Relaxed crystal structures

Tm2O2(CN2) (P-3m1), relaxed in r2SCAN:
{"group": "P-3m1", "cell": {"a": 3.63, "c": 8.088}, "sites": [["Tm", "2d", "1/3", "2/3", 0.3242], ["C", "1a", 0, 0, 0], ["O", "2d", "1/3", "2/3", 0.6024], ["N", "2c", 0, 0, 0.1515]]}

LiAl(CN2)2 (C2/c), relaxed in r2SCAN:
{"group": "C2/c", "cell": {"a": 9.861, "b": 6.391, "c": 5.374, "beta": 111.2}, "sites": [["Al", "4e", 0, 0.1194, 0.25], ["Li", "4e", 0, 0.6219, 0.25], ["N", "8f", 0.1136, 0.8972, 0.1444], ["C", "8f", 0.2468, 0.8701, 0.2313], ["N", "8f", 0.3765, 0.8447, 0.3115]]}

LiMg(CN2)(N3) (P21/m), relaxed in r2SCAN:
{"group": "P2_1/m", "cell": {"a": 11.313, "b": 3.252, "c": 5.058, "beta": 110.62}, "sites": [["Mg", "2e", 0.1204, 0.25, -0.0153], ["Li", "2e", 0.3663, 0.75, -0.0193], ["C", "2e", 0.1253, 0.75, 0.4946], ["N", "2e", 0.1667, 0.75, 0.7522], ["N", "2e", 0.0836, 0.75, 0.2353], ["N", "2e", 0.3753, 0.25, 0.4925], ["N", "2e", 0.423, 0.25, 0.7379], ["N", "2e", 0.3277, 0.25, 0.2452]]}

NaMg(CN2)(N3) (P21/m), relaxed in r2SCAN:
{"group": "P2_1/m", "cell": {"a": 11.977, "b": 3.327, "c": 5.185, "beta": 111.42}, "sites": [["Mg", "2e", 0.1111, 0.25, -0.0239], ["Na", "2e", 0.3625, 0.75, -0.0393], ["C", "2e", 0.1151, 0.75, 0.4816], ["N", "2e", 0.1458, 0.75, 0.7334], ["N", "2e", 0.0837, 0.75, 0.2273], ["N", "2e", 0.3685, 0.25, 0.4686], ["N", "2e", 0.428, 0.25, 0.7044], ["N", "2e", 0.3098, 0.25, 0.2318]]}

LiAl(CN2)2 (Pmma), relaxed in r2SCAN:
{"group": "Pmma", "cell": {"a": 9.174, "b": 3.124, "c": 5.479}, "sites": [["Al", "2a", 0, 0, 0], ["Li", "2d", 0, 0.5, 0.5], ["C", "2f", 0.25, 0.5, 0.1511], ["N", "4j", 0.1171, 0.5, 0.1501], ["C", "2e", 0.25, 0, 0.7041], ["N", "4i", 0.1169, 0, 0.7044]]}
